Relaxed structures from a DFT study of these cases:
- a Ge dangling bond (backed by two Si and one Ge) with added H near the interface of SiO2 on relaxed Si0.25Ge0.75(001)
- a Ge dangling bond (backed by two Si and one Ge) near the interface of SiO2 on relaxed Si0.25Ge0.75(001)

They can include metastable forms and reference structures, such as a clean host or a free molecule. Learned potentials proposed many of the starting structures, and made any amorphous part.

A periodic cell (Ge70H5O72Si66, charge +1), relaxed in r2SCAN:
213
Lattice="11.2212 0 0 0 11.2212 0 0.0683 0.5976 30.4881" pbc="T T T"
O 10.61 5.558 0.104
O 11.158 0.32 0.35
O 3.595 11.119 0.428
Ge 6.699 1.171 0.485
Ge 1.699 7.423 0.455
O 5.397 9.302 0.455
Si 4.816 4.814 0.698
Si 6.702 6.377 0.707
Si 0.992 1.489 0.803
Si 10.104 10.373 0.812
Si 9.66 4.491 0.875
Si 5.909 8.367 1.7
Si 2.784 0.373 1.801
Ge 2.926 5.813 1.848
Ge 5.697 2.933 1.91
Ge 0.132 8.643 1.933
Ge 8.365 0.187 2.019
Ge 11.069 3.034 2.101
Ge 8.334 5.749 2.306
Ge 4.202 1.593 3.303
Ge 1.48 4.404 3.312
Ge 4.319 7.259 3.263
Ge 7.073 9.816 3.307
Ge 1.601 10.025 3.299
Ge 9.896 7.269 3.388
Ge 9.73 1.593 3.508
Ge 7.041 4.187 3.569
Ge 0.058 0.132 4.734
Si 2.846 2.982 4.72
Si 2.938 8.619 4.722
Ge 5.613 11.304 4.671
Ge 5.59 5.739 4.763
Ge 0.05 5.78 4.756
Si 8.524 8.615 4.791
Si 8.459 2.938 4.979
Ge 1.458 1.59 6.122
Si 4.204 4.327 6.127
Ge 1.485 7.234 6.097
Ge 7.12 7.151 6.091
Si 4.242 9.976 6.133
Ge 7.019 1.481 6.176
Si 9.887 4.378 6.189
Si 9.88 9.978 6.163
Ge 2.875 0.163 7.542
Ge 5.61 2.949 7.541
Ge 2.79 5.702 7.489
Ge 5.728 8.637 7.465
Ge 0.049 2.98 7.561
Ge 8.488 5.76 7.567
Ge 0.041 8.586 7.557
Ge 8.483 11.345 7.574
Ge 4.509 6.926 8.684
Ge 4.219 1.587 9.011
Ge 9.852 1.583 8.989
Ge 7.1 4.299 8.967
Ge 1.446 4.35 9.02
Ge 9.84 7.199 9.003
Ge 1.421 10.024 8.985
Ge 7.079 9.963 9.014
H 3.6 7.907 9.714
Si 2.856 2.992 10.407
Si 8.494 2.961 10.392
Ge 5.689 5.691 10.406
Ge 11.215 5.744 10.402
Si 8.454 8.593 10.4
Ge 5.65 11.393 10.405
Ge 11.234 11.404 10.432
Si 2.665 8.791 10.618
Ge 1.464 1.629 11.815
Ge 7.092 1.61 11.803
Si 9.825 4.337 11.791
Si 4.21 4.367 11.778
Ge 1.405 7.138 11.825
Ge 7.043 7.203 11.779
Si 4.266 10.033 11.83
Si 9.808 9.975 11.757
Ge 11.156 8.563 13.136
Ge 11.243 3.023 13.236
Ge 5.664 3.068 13.177
Ge 2.84 5.722 13.232
Ge 8.424 5.734 13.158
Ge 5.591 8.576 13.214
Ge 2.901 11.434 13.206
Ge 8.487 11.378 13.202
Ge 1.391 9.973 14.445
Ge 4.353 1.639 14.619
Ge 9.822 7.089 14.587
Ge 7.091 9.932 14.596
Ge 9.846 1.613 14.655
Ge 7.003 4.474 14.702
Ge 4.144 7.197 14.662
Ge 1.45 4.35 14.751
Si 2.667 8.609 15.936
Si 8.434 3.034 16.004
Si 8.505 8.538 15.953
Ge 0.083 11.36 15.979
Ge 5.763 11.377 16.018
Si 2.888 2.892 16.078
Ge 11.243 5.825 16.159
Ge 5.571 5.928 16.165
Ge 3.776 10.381 17.049
Si 2.045 0.871 17.147
Si 10.31 9.52 17.128
Si 0.839 7.846 17.273
Si 7.224 1.562 17.355
Si 4.273 4.313 17.416
Ge 9.908 4.215 17.515
Si 7.06 7.401 17.452
H 10.93 3.167 17.979
O 8.438 0.907 18.279
O 7.746 6.282 18.4
O 3.31 5.106 18.525
O 6.489 8.562 18.473
H 3.982 10.022 18.515
Si 5.56 2.676 18.567
O 9.889 9.938 18.665
O 1.869 0.811 18.802
O 1.038 7.725 18.916
O 4.373 1.618 18.99
Si 8.89 5.523 19.253
Si 9.013 11.093 19.389
Si 2.936 1.599 19.739
O 0.9 5.241 19.665
O 2.284 3.058 19.845
Si 2.389 4.642 19.782
O 9.956 6.636 19.777
O 6.257 3.179 19.937
Si 0.336 6.727 19.988
Si 6.654 9.176 19.971
O 7.701 10.402 20.045
O 9.978 0.628 20.465
O 8.167 4.852 20.543
O 5.209 9.704 20.507
Si 6.722 4.278 21.011
O 5.585 5.428 21.042
O 7.156 8.021 21.008
O 3.192 1.01 21.202
O 2.988 5.125 21.189
O 3.971 7.515 21.268
O 0.682 7.183 21.489
Si 4.232 5.984 21.718
Si 4.418 8.994 21.745
Si 10.561 11.47 21.944
O 3.125 9.832 22.205
O 10.05 9.954 22.153
O 0.95 11.458 22.188
O 6.86 3.512 22.41
Si 2.558 11.347 22.387
Si 6.942 7.994 22.62
O 5.537 8.777 22.927
O 9.902 1.243 23.025
Si 0.519 6.921 23.074
O 6.912 6.474 23.157
O 4.244 5.844 23.327
O 11.035 5.499 23.373
O 8.15 8.686 23.392
Si 9.671 9.156 23.495
O 10.762 8.013 23.729
O 3.099 0.646 23.82
O 1.947 7.01 23.807
Si 6.576 3.059 23.93
O 5.188 2.254 24.067
O 9.842 3.472 24.333
O 7.717 2.004 24.365
Si 9.329 1.964 24.351
Si 3.221 6.31 24.497
Si 10.148 5.005 24.632
Si 7.192 5.932 24.665
O 6.59 4.429 24.817
O 8.794 5.864 24.841
O 9.69 10.105 24.765
Si 4.086 1.388 24.872
O 2.801 5.008 25.34
O 3.938 7.387 25.459
O 9.831 1.244 25.715
O 3.185 2.431 25.706
O 6.54 7 25.707
O 4.778 11.586 25.939
O 10.998 5.133 25.995
Si 10.245 10.93 25.995
O 0.638 10.799 26.114
Si 3.226 3.877 26.401
Si 5.205 7.597 26.442
O 5.24 9.163 26.87
O 4.671 4.192 27.052
Si 4.53 10.59 27.205
O 9.599 10.302 27.344
O 2.924 10.442 27.379
Si 1.443 11.036 27.504
O 2.204 3.86 27.629
Si 10.752 5.081 27.58
O 1.345 1.385 27.834
O 5.03 6.714 27.792
O 9.249 5.592 27.931
O 10.959 3.568 28.163
Si 5.256 5.159 28.198
O 6.818 4.754 28.325
O 0.599 6.107 28.257
Si 1.197 2.88 28.394
O 5.068 11.175 28.642
Si 10.312 9.756 28.685
O 0.653 10.226 28.67
O 10.347 8.158 28.878
Si 8.09 5.433 29.041
Si 0.195 7.084 29.486
O 4.537 4.953 29.638
H 7.466 2.322 29.738
O 7.556 6.833 29.719
O 9.504 10.397 29.927
O 1.587 2.861 29.959
O 8.691 4.481 30.233
Si 5.122 11.341 30.272
H 2.782 9.04 30.431

A periodic cell (Ge70H5O72Si66, charge +1), relaxed in r2SCAN:
213
Lattice="11.2212 0 0 0 11.2212 0 0.0683 0.5976 30.4881" pbc="T T T"
O 10.588 5.562 0.098
O 11.144 0.309 0.343
O 5.383 9.3 0.443
O 3.583 11.119 0.432
Ge 6.68 1.171 0.477
Ge 1.679 7.419 0.45
Si 4.802 4.812 0.688
Si 6.689 6.373 0.696
Si 0.976 1.481 0.79
Si 10.088 10.363 0.802
Si 9.643 4.489 0.868
Si 5.898 8.364 1.686
Si 2.768 0.376 1.8
Ge 2.913 5.811 1.839
Ge 5.677 2.93 1.905
Ge 0.112 8.637 1.931
Ge 8.346 0.177 2.002
Ge 11.056 3.03 2.086
Ge 8.316 5.743 2.3
Ge 4.314 7.254 3.248
Ge 4.182 1.601 3.309
Ge 1.469 4.398 3.3
Ge 7.053 9.816 3.299
Ge 1.589 10.018 3.288
Ge 9.87 7.266 3.388
Ge 9.717 1.58 3.483
Ge 7.02 4.184 3.564
Ge 0.046 0.131 4.718
Si 2.836 3.002 4.734
Ge 0.038 5.776 4.739
Si 2.944 8.621 4.702
Ge 5.593 11.3 4.669
Ge 5.571 5.736 4.762
Si 8.488 8.606 4.792
Si 8.439 2.913 4.952
Ge 1.444 1.587 6.109
Si 9.876 4.345 6.15
Ge 1.518 7.202 6.062
Ge 7.058 7.176 6.106
Si 4.237 9.967 6.139
Si 9.854 9.98 6.139
Ge 7.003 1.476 6.173
Si 4.187 4.355 6.153
Ge 2.85 0.155 7.528
Ge 0.036 2.97 7.549
Ge 5.592 2.951 7.536
Ge 8.412 5.695 7.498
Ge 2.835 5.764 7.543
Ge 0.11 8.632 7.475
Ge 5.629 8.58 7.527
Ge 8.479 11.345 7.57
Ge 10.104 6.927 8.711
Ge 4.2 1.58 9
Ge 9.841 1.581 8.984
Ge 1.476 4.322 8.98
Ge 7.04 4.318 8.99
Ge 4.216 7.195 8.966
Ge 1.465 9.982 9.006
Ge 7.007 9.998 8.973
H 9.18 7.886 9.757
Si 2.856 2.983 10.401
Si 8.465 2.963 10.381
Ge 0.059 5.673 10.426
Ge 5.595 5.753 10.367
Si 2.861 8.588 10.388
Ge 5.614 11.4 10.412
Ge 11.242 11.39 10.407
Si 8.223 8.793 10.614
Ge 1.456 1.619 11.803
Ge 7.07 1.613 11.799
Si 9.8 4.325 11.78
Si 4.204 4.373 11.773
Ge 1.45 7.175 11.759
Ge 6.961 7.16 11.832
Si 4.224 9.972 11.764
Si 9.819 10.031 11.808
Ge 11.169 8.543 13.103
Ge 11.231 3.017 13.226
Ge 5.644 3.067 13.172
Ge 2.813 5.723 13.211
Ge 8.42 5.728 13.161
Ge 5.544 8.588 13.229
Ge 2.893 11.396 13.16
Ge 8.463 11.41 13.231
Ge 1.381 9.966 14.427
Ge 4.329 1.614 14.587
Ge 9.825 7.093 14.57
Ge 7.07 9.93 14.597
Ge 9.837 1.63 14.669
Ge 1.437 4.35 14.738
Ge 6.987 4.469 14.697
Ge 4.112 7.187 14.662
Si 8.495 8.533 15.938
Si 2.647 8.607 15.931
Si 8.418 3.043 16.011
Ge 0.072 11.352 15.965
Ge 5.744 11.378 16.011
Si 2.875 2.879 16.054
Ge 11.232 5.822 16.151
Ge 5.553 5.927 16.157
Ge 3.76 10.377 17.042
Si 2.031 0.867 17.135
Si 10.294 9.518 17.118
Si 0.822 7.846 17.267
Si 7.206 1.561 17.35
Si 4.256 4.304 17.399
Si 7.047 7.399 17.44
Ge 9.896 4.222 17.515
H 10.916 3.17 17.976
O 8.42 0.904 18.272
O 7.732 6.283 18.392
O 3.284 5.092 18.505
O 6.48 8.565 18.459
H 3.964 10.019 18.509
Si 5.542 2.675 18.56
O 9.872 9.937 18.654
O 1.852 0.808 18.79
O 1.022 7.726 18.91
O 4.353 1.621 18.985
Si 8.876 5.528 19.249
Si 8.997 11.091 19.381
Si 2.914 1.599 19.73
O 0.881 5.243 19.657
O 2.255 3.053 19.838
Si 2.367 4.637 19.769
O 9.939 6.643 19.776
O 6.242 3.181 19.927
Si 0.321 6.73 19.983
Si 6.64 9.173 19.96
O 7.687 10.399 20.04
O 9.964 0.626 20.455
O 8.153 4.854 20.538
O 5.194 9.7 20.494
Si 6.707 4.279 21.003
O 5.571 5.429 21.032
O 7.14 8.015 20.995
O 3.173 1.009 21.192
O 2.975 5.121 21.172
O 3.954 7.513 21.256
O 0.67 7.186 21.483
Si 4.215 5.983 21.705
Si 4.403 8.991 21.732
Si 10.546 11.469 21.934
O 10.034 9.953 22.143
O 3.111 9.83 22.193
O 0.935 11.454 22.181
O 6.844 3.511 22.401
Si 2.542 11.344 22.378
Si 6.926 7.989 22.608
O 5.522 8.773 22.914
O 9.887 1.242 23.015
O 6.896 6.47 23.147
Si 0.505 6.924 23.068
O 4.225 5.842 23.314
O 11.022 5.502 23.364
O 8.135 8.68 23.378
Si 9.654 9.155 23.485
O 10.749 8.016 23.723
O 3.086 0.642 23.811
O 1.933 7.012 23.802
Si 6.563 3.058 23.921
O 5.177 2.248 24.056
Si 9.319 1.964 24.342
O 9.838 3.47 24.325
O 7.707 2.007 24.358
Si 3.207 6.31 24.488
Si 10.136 5.004 24.623
Si 7.178 5.929 24.655
O 6.573 4.428 24.808
O 8.78 5.859 24.83
O 9.664 10.105 24.754
Si 4.074 1.385 24.862
O 2.788 5.008 25.332
O 3.929 7.386 25.448
O 9.82 1.242 25.706
O 3.172 2.43 25.692
O 6.529 6.999 25.699
O 4.764 11.585 25.931
O 10.986 5.136 25.986
Si 10.228 10.927 25.983
O 0.621 10.788 26.099
Si 3.213 3.875 26.39
Si 5.194 7.595 26.434
O 5.228 9.161 26.863
O 4.657 4.189 27.042
Si 4.514 10.587 27.196
O 9.583 10.3 27.333
O 2.909 10.433 27.363
Si 1.427 11.028 27.488
O 2.191 3.855 27.618
Si 10.74 5.075 27.571
O 1.332 1.379 27.812
O 5.018 6.711 27.783
O 9.236 5.585 27.922
O 10.945 3.559 28.147
Si 5.242 5.156 28.188
O 6.805 4.75 28.316
O 0.587 6.095 28.255
Si 1.183 2.871 28.379
O 5.044 11.174 28.635
Si 10.299 9.75 28.671
O 0.638 10.223 28.657
O 10.336 8.152 28.858
Si 8.078 5.427 29.032
Si 0.179 7.079 29.477
O 4.524 4.949 29.628
H 7.444 2.324 29.731
O 7.546 6.828 29.709
O 1.572 2.847 29.943
O 9.491 10.385 29.916
O 8.677 4.475 30.225
Si 5.105 11.34 30.265
H 2.758 9.043 30.43

A periodic cell (Ge70H5O72Si66, charge +1), relaxed in r2SCAN:
213
Lattice="11.2212 0 0 0 11.2212 0 0.0683 0.5976 30.4881" pbc="T T T"
O 10.593 5.574 0.107
O 11.146 0.331 0.342
O 3.584 11.139 0.429
Ge 6.685 1.185 0.484
Ge 1.68 7.436 0.456
O 5.378 9.316 0.456
Si 4.8 4.831 0.689
Si 6.684 6.391 0.697
Si 0.977 1.501 0.796
Si 10.091 10.386 0.805
Si 9.644 4.504 0.877
Si 5.895 8.38 1.697
Si 2.769 0.392 1.8
Ge 2.911 5.827 1.845
Ge 5.683 2.954 1.902
Ge 0.11 8.656 1.933
Ge 8.353 0.199 2.014
Ge 11.056 3.045 2.097
Ge 8.31 5.761 2.301
Ge 4.182 1.629 3.298
Ge 1.465 4.418 3.309
Ge 4.305 7.272 3.26
Ge 7.058 9.831 3.303
Ge 1.586 10.037 3.291
Ge 9.862 7.286 3.385
Ge 9.717 1.604 3.504
Ge 7.022 4.2 3.57
Ge 5.6 0.117 4.646
Ge 0.045 0.144 4.729
Si 2.836 3.016 4.735
Ge 0.018 5.79 4.738
Si 2.923 8.634 4.715
Ge 5.574 5.755 4.763
Si 8.489 8.623 4.804
Si 8.445 2.95 4.975
Ge 1.442 1.608 6.113
Si 4.193 4.37 6.149
Ge 1.449 7.243 6.073
Ge 7.072 7.167 6.115
Si 4.23 10.021 6.102
Ge 7.004 1.497 6.174
Si 9.866 4.392 6.188
Si 9.861 9.99 6.155
Ge 2.85 0.173 7.527
Ge 5.587 2.957 7.544
Ge 2.763 5.742 7.495
Ge 0.031 8.604 7.545
Ge 5.678 8.674 7.459
Ge 0.036 2.989 7.555
Ge 8.473 5.782 7.57
Ge 8.473 11.352 7.567
Ge 4.007 7.432 8.719
Ge 4.215 1.572 9.006
Ge 9.871 1.56 8.983
Ge 7.13 4.264 8.957
Ge 1.437 4.355 9.011
Ge 9.852 7.198 8.999
Ge 1.445 9.997 8.983
Ge 7.069 9.965 9.004
H 5.03 6.475 9.578
Si 8.521 2.93 10.392
Si 2.851 2.979 10.391
Ge 11.221 5.738 10.406
Si 2.821 8.631 10.416
Si 8.46 8.59 10.384
Ge 0.036 11.375 10.419
Ge 5.652 11.383 10.405
Ge 5.862 5.513 10.623
Si 9.824 9.957 11.749
Ge 1.476 1.604 11.807
Ge 7.107 1.587 11.798
Si 4.188 4.305 11.83
Si 9.844 4.318 11.789
Ge 1.459 7.142 11.763
Ge 7.106 7.213 11.836
Si 4.263 9.967 11.761
Ge 11.199 8.538 13.098
Ge 0.04 3 13.232
Ge 5.686 3.022 13.198
Ge 2.833 5.718 13.229
Ge 8.471 5.708 13.186
Ge 5.593 8.572 13.209
Ge 2.923 11.38 13.161
Ge 8.504 11.357 13.198
Ge 1.407 9.954 14.428
Ge 4.356 1.581 14.606
Ge 9.858 1.595 14.65
Ge 9.874 7.082 14.583
Ge 7.105 9.914 14.594
Ge 1.462 4.331 14.749
Ge 7.017 4.457 14.706
Ge 4.157 7.179 14.654
Si 8.528 8.517 15.942
Si 2.679 8.593 15.926
Si 8.449 3.017 16.003
Ge 0.1 11.34 15.965
Ge 5.777 11.351 16.021
Si 2.906 2.863 16.061
Ge 0.046 5.805 16.166
Ge 5.582 5.915 16.16
Ge 3.787 10.359 17.047
Si 2.058 0.852 17.139
Si 10.326 9.505 17.122
Si 0.857 7.833 17.27
Si 7.234 1.547 17.352
Si 4.284 4.293 17.402
Si 7.077 7.385 17.443
Ge 9.921 4.199 17.516
H 10.942 3.15 17.98
O 8.451 0.893 18.273
O 7.755 6.262 18.393
O 3.311 5.087 18.502
O 6.509 8.55 18.462
H 3.987 10 18.514
Si 5.571 2.664 18.564
O 9.906 9.928 18.658
O 1.881 0.796 18.795
O 1.053 7.717 18.914
O 4.383 1.609 18.989
Si 8.901 5.511 19.249
Si 9.027 11.081 19.383
Si 2.943 1.591 19.732
O 0.907 5.233 19.657
O 2.286 3.047 19.832
Si 2.395 4.631 19.766
O 9.965 6.63 19.765
O 6.269 3.175 19.93
Si 0.345 6.72 19.982
Si 6.667 9.164 19.961
O 7.716 10.387 20.038
O 9.989 0.622 20.458
O 8.179 4.845 20.543
O 5.221 9.694 20.493
Si 6.73 4.275 21.006
O 5.596 5.428 21.031
O 7.165 8.01 21.002
O 3.198 1.009 21.198
O 3.001 5.116 21.169
O 3.977 7.51 21.258
O 0.685 7.177 21.484
Si 4.239 5.979 21.705
Si 4.427 8.99 21.732
Si 10.568 11.469 21.939
O 10.052 9.954 22.149
O 3.134 9.829 22.192
O 0.956 11.452 22.184
O 6.857 3.512 22.407
Si 2.564 11.342 22.381
Si 6.947 7.988 22.614
O 5.544 8.775 22.916
O 9.909 1.246 23.017
Si 0.522 6.921 23.069
O 6.911 6.47 23.155
O 4.245 5.836 23.315
O 11.039 5.5 23.373
O 8.155 8.679 23.385
Si 9.674 9.154 23.491
O 10.769 8.015 23.724
O 3.104 0.64 23.815
O 1.953 7.011 23.797
Si 6.578 3.059 23.927
O 5.189 2.253 24.068
Si 9.333 1.966 24.343
O 9.843 3.475 24.328
O 7.72 2.003 24.356
Si 3.226 6.31 24.485
Si 10.149 5.007 24.63
Si 7.193 5.932 24.664
O 6.593 4.428 24.817
O 8.795 5.866 24.837
O 9.688 10.105 24.76
Si 4.085 1.388 24.869
O 2.804 5.011 25.333
O 3.945 7.39 25.442
O 9.833 1.246 25.707
O 3.179 2.431 25.697
O 6.543 7.002 25.706
O 4.774 11.588 25.94
O 10.995 5.138 25.995
Si 10.243 10.932 25.989
O 0.635 10.798 26.111
Si 3.22 3.877 26.393
Si 5.205 7.6 26.436
O 5.235 9.165 26.869
O 4.663 4.188 27.05
Si 4.524 10.592 27.206
O 9.592 10.309 27.337
O 2.918 10.442 27.38
Si 1.437 11.038 27.503
O 2.192 3.863 27.616
Si 10.743 5.084 27.579
O 1.34 1.388 27.83
O 5.02 6.714 27.782
O 9.238 5.595 27.928
O 10.949 3.569 28.158
Si 5.244 5.16 28.194
O 6.807 4.757 28.325
O 0.587 6.109 28.262
Si 1.188 2.884 28.388
O 5.058 11.181 28.642
Si 10.302 9.763 28.68
O 0.643 10.232 28.668
O 10.335 8.165 28.871
Si 8.079 5.439 29.038
Si 0.181 7.092 29.485
O 4.521 4.961 29.631
H 7.451 2.334 29.736
O 7.545 6.842 29.712
O 9.492 10.406 29.92
O 1.578 2.87 29.952
O 8.679 4.49 30.232
Si 5.108 11.355 30.271
H 2.76 9.057 30.434

A periodic cell (Ge70H5O72Si66, charge +1), relaxed in r2SCAN:
213
Lattice="11.2212 0 0 0 11.2212 0 0.0683 0.5976 30.4881" pbc="T T T"
O 10.592 5.564 0.103
O 11.148 0.315 0.346
O 3.588 11.12 0.438
Ge 6.687 1.169 0.484
Ge 1.683 7.423 0.457
O 5.383 9.296 0.45
Si 4.808 4.812 0.693
Si 6.693 6.372 0.702
Si 0.982 1.483 0.797
Si 10.094 10.369 0.809
Si 9.648 4.49 0.874
Si 5.897 8.361 1.694
Si 2.771 0.374 1.808
Ge 2.921 5.815 1.842
Ge 5.683 2.93 1.908
Ge 0.115 8.642 1.939
Ge 8.355 0.184 2.013
Ge 11.062 3.033 2.092
Ge 8.322 5.746 2.305
Ge 4.187 1.602 3.311
Ge 1.478 4.403 3.299
Ge 4.307 7.261 3.264
Ge 7.064 9.808 3.295
Ge 1.592 10.02 3.301
Ge 9.875 7.269 3.396
Ge 9.724 1.59 3.498
Ge 7.025 4.186 3.567
Ge 0.049 0.131 4.73
Si 2.838 3.003 4.735
Ge 0.06 5.785 4.738
Si 2.927 8.618 4.73
Ge 5.593 11.282 4.651
Ge 5.578 5.739 4.763
Si 8.492 8.61 4.803
Si 8.451 2.936 4.966
Ge 7.019 1.446 6.138
Ge 1.451 1.591 6.114
Si 4.185 4.366 6.149
Ge 1.487 7.217 6.107
Ge 7.062 7.169 6.114
Si 4.241 9.969 6.142
Si 9.902 4.372 6.156
Si 9.869 9.972 6.154
Ge 2.854 0.156 7.533
Ge 5.564 2.887 7.481
Ge 8.53 5.803 7.51
Ge 0.041 8.592 7.546
Ge 5.654 8.601 7.529
Ge 0.047 2.979 7.553
Ge 2.82 5.757 7.554
Ge 8.476 11.332 7.566
Ge 7.286 4.101 8.728
Ge 4.165 7.26 8.944
Ge 9.874 1.549 8.974
Ge 4.204 1.57 9.02
Ge 1.435 4.362 9.002
Ge 9.849 7.205 9.012
Ge 1.445 9.988 8.99
Ge 7.056 9.961 8.996
H 6.294 5.008 9.682
Si 8.526 2.915 10.403
Si 2.833 2.997 10.394
Ge 11.222 5.744 10.407
Si 2.825 8.62 10.4
Si 8.441 8.605 10.386
Ge 0.033 11.371 10.42
Ge 5.638 11.374 10.408
Ge 5.37 6.001 10.629
Ge 1.459 1.615 11.807
Ge 7.07 1.599 11.794
Si 4.143 4.342 11.843
Si 9.826 4.34 11.783
Ge 1.439 7.17 11.768
Ge 7.068 7.245 11.837
Si 4.23 9.974 11.766
Si 9.805 9.971 11.75
Ge 11.171 8.553 13.102
Ge 11.236 3.013 13.23
Ge 5.66 3.06 13.183
Ge 8.422 5.715 13.166
Ge 5.572 8.608 13.23
Ge 2.9 11.396 13.165
Ge 8.48 11.377 13.195
Ge 2.781 5.733 13.253
Ge 1.384 9.966 14.431
Ge 4.332 1.612 14.594
Ge 9.83 7.093 14.567
Ge 7.085 9.945 14.607
Ge 9.836 1.609 14.65
Ge 6.991 4.47 14.708
Ge 4.133 7.194 14.659
Ge 1.42 4.342 14.766
Si 8.502 8.532 15.941
Si 2.656 8.606 15.931
Si 8.426 3.029 16.003
Ge 0.077 11.353 15.966
Ge 5.748 11.382 16.021
Si 2.879 2.879 16.064
Ge 11.222 5.824 16.162
Ge 5.557 5.928 16.164
Ge 3.765 10.376 17.047
Si 2.035 0.865 17.141
Si 10.303 9.516 17.121
Si 0.83 7.843 17.27
Si 7.214 1.563 17.357
Si 4.261 4.305 17.405
Si 7.056 7.399 17.445
Ge 9.893 4.212 17.517
H 10.921 3.166 17.976
O 8.428 0.904 18.277
O 7.737 6.278 18.396
O 3.292 5.095 18.512
O 6.487 8.562 18.465
H 3.971 10.02 18.514
Si 5.548 2.675 18.566
O 9.881 9.937 18.656
O 1.857 0.807 18.796
O 1.027 7.722 18.914
O 4.36 1.617 18.985
Si 8.878 5.52 19.252
Si 9.006 11.09 19.385
Si 2.923 1.596 19.734
O 0.888 5.238 19.662
O 2.268 3.053 19.842
Si 2.376 4.636 19.775
O 9.945 6.634 19.775
O 6.239 3.179 19.938
Si 0.326 6.725 19.986
Si 6.649 9.171 19.966
O 7.697 10.396 20.044
O 9.973 0.625 20.46
O 8.156 4.848 20.542
O 5.203 9.699 20.5
Si 6.71 4.278 21.01
O 5.577 5.432 21.038
O 7.148 8.015 21.003
O 3.183 1.008 21.197
O 2.981 5.122 21.178
O 3.959 7.513 21.263
O 0.671 7.182 21.487
Si 4.221 5.984 21.712
Si 4.411 8.992 21.739
Si 10.554 11.47 21.94
O 3.119 9.831 22.2
O 10.041 9.955 22.15
O 0.943 11.455 22.186
O 6.847 3.512 22.409
Si 2.55 11.345 22.383
Si 6.934 7.989 22.615
O 5.529 8.773 22.92
O 9.896 1.246 23.019
Si 0.511 6.923 23.073
O 6.904 6.47 23.155
O 4.232 5.84 23.321
O 11.029 5.502 23.374
O 8.143 8.681 23.385
Si 9.661 9.156 23.492
O 10.757 8.017 23.727
O 3.093 0.644 23.816
O 1.94 7.013 23.803
Si 6.569 3.059 23.93
O 5.181 2.252 24.069
Si 9.323 1.965 24.346
O 9.834 3.473 24.328
O 7.711 2.002 24.36
Si 3.213 6.311 24.493
Si 10.141 5.005 24.631
Si 7.186 5.931 24.664
O 6.585 4.428 24.818
O 8.788 5.865 24.84
O 9.673 10.106 24.762
Si 4.077 1.387 24.87
O 2.792 5.011 25.338
O 3.934 7.388 25.452
O 9.826 1.245 25.71
O 3.173 2.432 25.699
O 6.535 7 25.706
O 4.766 11.586 25.94
O 10.991 5.13 25.995
Si 10.234 10.929 25.991
O 0.627 10.791 26.108
Si 3.216 3.877 26.396
Si 5.198 7.596 26.44
O 5.232 9.162 26.869
O 4.661 4.189 27.047
Si 4.518 10.588 27.205
O 9.587 10.305 27.341
O 2.913 10.435 27.375
Si 1.432 11.031 27.498
O 2.194 3.858 27.624
Si 10.744 5.076 27.58
O 1.337 1.381 27.823
O 5.021 6.711 27.788
O 9.241 5.587 27.929
O 10.951 3.562 28.162
Si 5.246 5.156 28.194
O 6.809 4.751 28.321
O 0.59 6.1 28.26
Si 1.189 2.874 28.389
O 5.051 11.174 28.643
Si 10.301 9.754 28.68
O 0.641 10.226 28.666
O 10.338 8.156 28.867
Si 8.081 5.429 29.038
Si 0.183 7.083 29.484
O 4.528 4.95 29.633
H 7.45 2.322 29.737
O 7.549 6.83 29.715
O 9.494 10.39 29.925
O 1.583 2.85 29.952
O 8.68 4.477 30.231
Si 5.109 11.338 30.273
H 2.76 9.047 30.435
